Relaxed point defects in Mg2Si (Fm-3m)

Each is one defect in a periodic cell, named by the atoms that it adds and removes. Nearby atoms may have rearranged, and its site needn't be the most stable one. Unless it was free, the lattice is the bulk crystal's, which may come from another functional.

One interstitial Ni atom (Mg32NiSi16, charge +2, atomic moments summing to 1.4 μB), relaxed in r2SCAN:
49
Lattice="-6.3377 6.3377 -6.3377 6.3377 6.3377 -6.3377 -6.3377 -6.3377 -6.3377" pbc="T T T"
Mg -4.749 4.748 -14.269
Mg -7.898 4.752 -14.264
Mg -4.743 7.899 -14.266
Si -9.492 3.158 -12.684
Si -6.32 6.323 -12.689
Si -3.154 9.496 -12.698
Si -3.157 3.153 -12.639
Mg -4.774 1.528 -11.157
Mg -1.531 1.54 -11.145
Mg -11.082 1.56 -11.118
Mg -7.902 1.561 -11.116
Mg -7.899 4.748 -11.116
Mg -4.767 4.777 -11.139
Mg -1.545 4.769 -11.134
Mg -4.751 7.905 -11.117
Mg -1.563 7.904 -11.115
Mg -1.562 11.091 -11.12
Si -9.492 -0.007 -9.523
Si -3.158 0.056 -9.521
Si -6.241 3.15 -9.522
Ni -3.189 3.101 -9.505
Si -0.052 3.152 -9.52
Si -3.157 6.281 -9.522
Si 0.012 9.498 -9.524
Mg -7.899 -1.588 -7.929
Mg -4.751 -1.589 -7.928
Mg -4.782 1.527 -7.889
Mg -1.53 1.533 -7.899
Mg -7.901 1.561 -7.928
Mg -7.899 4.75 -7.928
Mg 1.595 4.747 -7.93
Mg -4.773 4.779 -7.905
Mg -1.545 4.775 -7.91
Mg -4.749 7.906 -7.927
Mg -1.56 7.905 -7.931
Mg 1.585 7.901 -7.935
Si -3.157 3.152 -6.413
Si -6.322 6.325 -6.356
Si 0.011 6.321 -6.36
Si -6.329 -0.018 -6.348
Mg -4.745 -1.589 -4.778
Mg -4.752 1.559 -4.775
Mg -1.561 1.561 -4.777
Mg -1.56 4.747 -4.78
Mg 1.584 4.75 -4.777
Mg -4.75 4.751 -4.779
Si -3.154 -0.022 -3.185
Si 0.012 3.157 -3.184
Mg -1.563 1.559 -1.594

One interstitial Ni atom (Mg32NiSi16, charge -2), relaxed in r2SCAN:
49
Lattice="-6.3377 6.3377 -6.3377 6.3377 6.3377 -6.3377 -6.3377 -6.3377 -6.3377" pbc="T T T"
Mg -7.929 4.745 -14.272
Mg -4.743 4.743 -14.27
Si -3.167 3.166 -12.697
Si -6.334 6.334 -12.676
Mg -7.918 1.599 -11.079
Mg -4.748 1.602 -11.077
Mg -1.587 1.599 -11.08
Mg 1.579 1.599 -11.079
Mg -7.916 4.735 -11.078
Mg -4.74 4.728 -11.07
Mg -1.595 4.731 -11.072
Mg 1.578 4.736 -11.077
Mg -1.593 7.93 -11.086
Si -9.506 0.009 -9.51
Si -3.168 -0.013 -9.509
Ni -3.159 3.135 -9.509
Si -6.35 3.167 -9.509
Si 0.009 3.166 -9.51
Si -3.168 6.36 -9.51
Si 0.001 9.507 -9.51
Mg -4.74 4.729 -7.95
Mg -7.93 -1.595 -7.934
Mg -4.743 -1.591 -7.934
Mg -7.918 1.599 -7.942
Mg -4.748 1.601 -7.943
Mg -1.587 1.599 -7.94
Mg 1.58 1.599 -7.941
Mg -7.916 4.735 -7.943
Mg -1.595 4.731 -7.948
Mg 1.579 4.736 -7.942
Mg -1.592 7.931 -7.935
Mg 1.593 7.93 -7.935
Si 3.169 3.169 -6.352
Si -3.168 -3.169 -6.331
Si -6.339 -0.002 -6.34
Si -3.169 3.166 -6.323
Si -6.335 6.334 -6.345
Si -0.001 6.336 -6.343
Mg -4.744 4.743 -4.75
Mg -4.746 1.592 -4.748
Mg -1.592 1.591 -4.749
Mg 1.593 1.593 -4.747
Mg -1.592 4.743 -4.749
Mg 1.593 4.746 -4.748
Mg 4.746 4.746 -4.748
Si -3.169 -0.011 -3.172
Si 0.001 3.169 -3.172
Mg -1.591 1.592 -1.597
Mg 1.594 1.592 -1.597

One interstitial Ni atom (Mg32NiSi16, charge +3, atomic moments summing to 1.7 μB), relaxed in r2SCAN:
49
Lattice="-6.3377 6.3377 -6.3377 6.3377 6.3377 -6.3377 -6.3377 -6.3377 -6.3377" pbc="T T T"
Mg -4.745 4.749 -14.272
Mg -7.902 4.754 -14.263
Mg -4.749 7.898 -14.264
Si -9.488 3.161 -12.681
Si -6.32 6.323 -12.69
Si -3.157 9.493 -12.7
Si -3.158 3.153 -12.643
Mg -4.767 1.524 -11.161
Mg -1.541 1.54 -11.146
Mg -11.072 1.559 -11.118
Mg -7.908 1.56 -11.117
Mg -7.891 4.75 -11.118
Mg -4.771 4.781 -11.14
Mg -1.541 4.768 -11.137
Mg -4.747 7.903 -11.119
Mg -1.567 7.907 -11.116
Mg -1.559 11.086 -11.12
Si -9.489 -0.005 -9.521
Si -3.159 0.055 -9.52
Si -6.237 3.148 -9.526
Ni -3.19 3.102 -9.506
Si -0.054 3.155 -9.518
Si -3.156 6.283 -9.521
Si 0.011 9.5 -9.526
Mg -7.903 -1.586 -7.928
Mg -4.746 -1.591 -7.928
Mg -4.785 1.527 -7.885
Mg -1.528 1.531 -7.899
Mg -7.896 1.559 -7.927
Mg -7.909 4.75 -7.927
Mg 1.601 4.748 -7.929
Mg -4.763 4.779 -7.904
Mg -1.553 4.778 -7.905
Mg -4.755 7.911 -7.925
Mg -1.553 7.905 -7.932
Mg 1.578 7.903 -7.937
Si -3.157 3.151 -6.411
Si -6.323 6.324 -6.356
Si 0.012 6.321 -6.36
Si -6.33 -0.018 -6.348
Mg -4.753 -1.587 -4.779
Mg -4.748 1.559 -4.777
Mg -1.566 1.561 -4.775
Mg -1.554 4.745 -4.778
Mg 1.579 4.748 -4.775
Mg -4.754 4.752 -4.774
Si -3.157 -0.024 -3.188
Si 0.013 3.155 -3.181
Mg -1.558 1.557 -1.599

One interstitial Ni atom (Mg72NiSi36), relaxed in r2SCAN:
109
Lattice="0 -6.3377 12.6755 12.6755 0 6.3377 -6.3377 12.6755 0" pbc="T T T"
Si 0.004 0.002 0.002
Mg 1.586 1.583 1.583
Mg -1.586 4.751 1.585
Mg -1.582 7.924 1.584
Mg -4.753 11.088 1.58
Si 3.169 -0.003 3.168
Si 0.005 3.173 3.169
Si -3.168 6.337 3.168
Si 0.002 9.506 3.169
Mg 1.584 -1.59 4.75
Mg -1.585 1.585 4.754
Mg 1.585 1.583 4.753
Mg 4.75 1.578 4.754
Mg 7.927 1.582 4.756
Mg -1.584 4.753 4.757
Mg 1.585 4.756 4.754
Mg 4.753 4.752 4.758
Mg -4.752 7.921 4.753
Mg -1.586 7.922 4.751
Mg 1.592 7.925 4.753
Mg 4.77 7.917 4.753
Mg -1.582 11.091 4.753
Mg 1.589 11.089 4.753
Si -0.002 -0.006 6.332
Si 6.338 -0.001 6.337
Si -3.17 3.168 6.346
Si 3.159 3.164 6.343
Si 9.508 3.17 6.337
Si -0.002 6.342 6.333
Si 6.337 6.331 6.343
Si -3.171 9.505 6.338
Si 3.179 9.509 6.333
Mg 1.584 -1.585 7.921
Mg 4.749 -1.584 7.918
Mg 7.926 -1.58 7.92
Mg -1.587 1.572 7.909
Mg 1.565 1.58 7.92
Mg 4.75 1.584 7.922
Mg 7.92 1.583 7.921
Mg 11.093 1.587 7.922
Mg 4.745 4.747 7.923
Mg -1.594 4.761 7.914
Mg 1.565 4.756 7.922
Mg 7.923 4.751 7.925
Mg -4.754 7.918 7.924
Mg -1.584 7.922 7.922
Mg 1.584 7.921 7.917
Mg 4.752 7.918 7.922
Mg 7.921 7.919 7.92
Mg 4.754 11.091 7.921
Si -0.001 -3.169 9.506
Si 6.336 -3.168 9.502
Si 3.161 0.006 9.506
Si 9.507 0.003 9.506
Ni -3.159 3.127 9.505
Si -0.045 3.167 9.508
Si 6.335 3.167 9.507
Si -3.167 6.336 9.504
Si 3.16 6.331 9.506
Si 6.332 9.5 9.507
Mg 1.587 -4.755 11.088
Mg -1.584 -1.581 11.09
Mg 1.582 -1.587 11.09
Mg 4.751 -1.582 11.089
Mg 7.922 -1.586 11.088
Mg 11.089 -1.585 11.09
Mg -1.587 1.567 11.106
Mg 1.57 1.583 11.096
Mg 4.748 1.582 11.089
Mg 7.921 1.587 11.093
Mg 7.92 4.749 11.094
Mg -4.743 4.758 11.094
Mg -1.594 4.762 11.098
Mg 1.566 4.752 11.094
Mg 4.751 4.755 11.091
Mg -1.585 7.918 11.087
Mg 1.582 7.924 11.092
Mg 4.747 7.917 11.092
Si 3.171 -3.171 12.672
Si 9.505 -3.167 12.679
Si 0.001 -0.006 12.681
Si 6.338 -0.004 12.67
Si -3.168 3.165 12.666
Si 3.169 3.168 12.675
Si -0.003 6.339 12.679
Si 6.339 6.34 12.673
Mg 7.925 1.57 14.246
Mg 4.752 -4.753 14.261
Mg 7.924 -4.757 14.261
Mg 1.591 -1.583 14.261
Mg 4.755 -1.588 14.258
Mg 7.923 -1.579 14.264
Mg 11.089 -1.583 14.263
Mg 1.588 1.581 14.26
Mg 4.769 1.582 14.256
Mg -1.584 4.748 14.256
Mg 1.589 4.754 14.261
Mg 4.768 4.753 14.255
Mg 7.932 4.762 14.254
Mg 4.755 7.923 14.261
Si 6.339 -3.172 15.847
Si 3.177 0.004 15.845
Si 9.505 0.012 15.847
Si 6.38 3.166 15.841
Si 3.176 6.33 15.845
Mg 11.092 -4.756 17.429
Mg 7.922 -1.584 17.428
Mg 7.924 1.573 17.442
Mg 4.774 4.754 17.43

One interstitial Ni atom (Mg72NiSi36, charge -1, atomic moments summing to 0.2 μB), relaxed in r2SCAN:
109
Lattice="0 -6.3377 12.6755 12.6755 0 6.3377 -6.3377 12.6755 0" pbc="T T T"
Mg 1.588 1.584 1.584
Mg -1.585 4.749 1.591
Mg -1.588 7.931 1.586
Mg -4.743 11.083 1.579
Si 3.171 0.003 3.168
Si 0.005 3.169 3.169
Si -3.168 6.337 3.169
Si 3.173 6.337 3.172
Si 0.008 9.509 3.17
Mg 1.586 -1.589 4.744
Mg 4.748 1.585 4.748
Mg -4.752 7.923 4.748
Mg -1.587 7.921 4.745
Mg 4.765 7.924 4.745
Mg -1.586 11.091 4.746
Mg 1.593 11.087 4.75
Mg -1.592 1.59 4.753
Mg 1.585 1.586 4.751
Mg 7.928 1.593 4.752
Mg -1.596 4.747 4.756
Mg 1.583 4.752 4.751
Mg 4.753 4.755 4.755
Mg 1.591 7.926 4.752
Si -0.002 -0.004 6.334
Si 6.339 -0.001 6.337
Si 3.163 3.167 6.339
Si 9.509 3.169 6.344
Si -0.005 6.337 6.335
Si 6.341 6.336 6.343
Si -3.171 9.506 6.33
Si 3.175 9.507 6.338
Mg 1.584 -1.588 7.924
Mg 4.749 -1.594 7.923
Mg 7.928 -1.586 7.927
Mg -1.59 1.585 7.921
Mg 1.571 1.585 7.929
Mg 4.747 1.587 7.925
Mg 7.924 1.584 7.928
Mg 11.093 1.587 7.927
Mg -1.603 4.743 7.932
Mg 4.747 4.747 7.925
Mg 1.569 4.75 7.931
Mg 7.924 4.753 7.931
Mg -4.745 7.917 7.931
Mg -1.591 7.922 7.928
Mg 1.584 7.918 7.921
Mg 4.755 7.922 7.926
Mg 7.933 7.926 7.922
Mg 4.756 11.088 7.923
Si -0.001 -3.168 9.506
Si 3.164 -0.002 9.506
Si 9.506 -0.003 9.506
Ni -3.155 3.107 9.504
Si -0.019 3.165 9.51
Si 6.33 3.165 9.506
Si -3.165 6.35 9.503
Si 3.165 6.336 9.505
Si 0.004 9.503 9.506
Si 6.334 9.505 9.507
Mg 1.594 -4.753 11.079
Mg -1.593 -1.578 11.082
Mg 1.584 -1.592 11.088
Mg 4.752 -1.588 11.087
Mg 7.923 -1.59 11.089
Mg 11.088 -1.586 11.09
Mg -1.591 1.581 11.092
Mg 1.575 1.592 11.086
Mg 4.747 1.581 11.088
Mg 7.926 1.594 11.093
Mg -4.733 4.741 11.075
Mg -1.603 4.746 11.079
Mg 1.571 4.743 11.083
Mg 7.928 4.742 11.093
Mg 4.75 4.756 11.09
Mg -1.592 7.916 11.08
Mg 1.585 7.924 11.091
Mg 4.748 7.921 11.088
Si 3.172 -3.17 12.675
Si 9.505 -3.166 12.677
Si 0.002 -0.005 12.68
Si 6.338 -0.002 12.672
Si -3.163 3.162 12.676
Si 3.169 3.168 12.675
Si 9.503 3.169 12.674
Si -6.332 6.337 12.674
Si -0.002 6.336 12.677
Si 6.34 6.338 12.675
Mg 7.924 -4.751 14.262
Mg 4.753 -4.749 14.261
Mg 1.592 -1.586 14.266
Mg 4.753 -1.588 14.261
Mg 7.931 -1.575 14.272
Mg 11.082 -1.583 14.272
Mg 1.59 1.581 14.262
Mg 4.763 1.592 14.267
Mg 7.929 1.586 14.262
Mg -1.589 4.741 14.255
Mg 4.764 4.744 14.266
Mg 7.943 4.746 14.274
Mg 1.592 4.755 14.262
Mg 4.755 7.928 14.263
Si 6.335 -3.166 15.844
Si 9.504 0.008 15.848
Si 6.351 3.168 15.84
Si 3.174 6.339 15.845
Mg 11.093 -4.751 17.427
Mg 7.929 -1.581 17.422
Mg 7.929 1.59 17.428
Mg 4.769 4.75 17.421

One interstitial Ni atom (Mg72NiSi36, charge +1, atomic moments summing to 0.8 μB), relaxed in r2SCAN:
109
Lattice="0 -6.3377 12.6755 12.6755 0 6.3377 -6.3377 12.6755 0" pbc="T T T"
Mg 1.582 1.578 1.591
Mg -1.586 4.752 1.589
Mg -1.577 7.916 1.591
Mg -4.759 11.095 1.587
Si 3.173 -0.009 3.169
Si 0.002 3.172 3.171
Si -3.168 6.337 3.168
Si -0.004 9.504 3.167
Mg -1.579 1.578 4.749
Mg 1.589 1.584 4.75
Mg -1.585 7.92 4.748
Mg 1.586 7.925 4.749
Mg 1.587 -1.594 4.752
Mg 4.757 1.576 4.758
Mg 7.926 1.579 4.759
Mg 4.75 4.749 4.759
Mg -1.577 4.76 4.751
Mg 1.588 4.751 4.755
Mg -4.75 7.921 4.75
Mg 4.753 7.91 4.762
Mg -1.578 11.088 4.757
Mg 1.58 11.09 4.752
Si 0.007 -0.004 6.33
Si 6.338 -0.002 6.337
Si 12.667 0.002 6.346
Si 3.165 3.162 6.345
Si 9.506 3.181 6.327
Si 0.003 6.339 6.332
Si -3.169 9.495 6.348
Si 3.173 9.508 6.331
Si -3.171 3.168 6.353
Si 6.328 6.328 6.35
Mg 1.59 -1.585 7.921
Mg 4.75 -1.583 7.916
Mg 7.918 -1.58 7.916
Mg -1.555 1.579 7.888
Mg 1.587 1.573 7.913
Mg 4.758 1.58 7.924
Mg 7.915 1.585 7.916
Mg 11.088 1.594 7.923
Mg 4.748 4.744 7.93
Mg -1.568 4.757 7.897
Mg 1.581 4.761 7.914
Mg 7.923 4.751 7.93
Mg -4.769 7.916 7.906
Mg -1.574 7.912 7.908
Mg 1.585 7.92 7.917
Mg 4.747 7.922 7.924
Mg 7.913 7.911 7.93
Mg 4.748 11.089 7.925
Si -0.004 -3.167 9.506
Si 3.164 0.005 9.509
Si 9.502 0.007 9.505
Ni -3.221 3.102 9.532
Si -0.025 3.168 9.51
Si 6.341 3.168 9.511
Si -3.178 6.289 9.508
Si 3.159 6.333 9.513
Si -0.013 9.498 9.502
Si 6.336 9.501 9.505
Mg 1.566 -4.758 11.107
Mg -1.572 -1.572 11.109
Mg 1.586 -1.587 11.091
Mg 4.746 -1.588 11.087
Mg 7.918 -1.587 11.084
Mg 11.093 -1.58 11.085
Mg -1.55 1.571 11.13
Mg 1.59 1.575 11.105
Mg 4.75 1.585 11.085
Mg 7.915 1.58 11.083
Mg -4.782 4.766 11.127
Mg -1.564 4.761 11.119
Mg 1.584 4.76 11.105
Mg 4.753 4.751 11.09
Mg 7.914 4.758 11.085
Mg -1.576 7.909 11.102
Mg 1.582 7.927 11.095
Mg 4.751 7.922 11.093
Si 3.166 -3.182 12.668
Si 9.509 -3.155 12.684
Si 0.008 -0.006 12.684
Si 6.33 -0.008 12.665
Si -3.171 3.163 12.652
Si 3.171 3.167 12.678
Si 0.004 6.339 12.683
Si 6.332 6.342 12.67
Mg 11.104 -1.572 14.246
Mg 4.754 1.574 14.248
Mg 7.891 1.566 14.211
Mg 4.756 4.759 14.248
Mg 7.9 4.765 14.225
Mg 4.756 -4.754 14.264
Mg 7.928 -4.755 14.261
Mg 1.588 -1.587 14.261
Mg 4.753 -1.593 14.256
Mg 7.912 -1.571 14.251
Mg 1.586 1.584 14.264
Mg 1.588 4.75 14.266
Mg -1.579 4.752 14.262
Mg 4.751 7.924 14.261
Si 6.352 -3.164 15.847
Si 3.179 0.001 15.841
Si 9.506 0.072 15.848
Si 6.381 3.162 15.842
Si 3.175 6.327 15.843
Mg 11.084 -4.754 17.43
Mg 7.909 -1.578 17.443
Mg 4.756 4.76 17.439
Mg 7.884 1.562 17.48
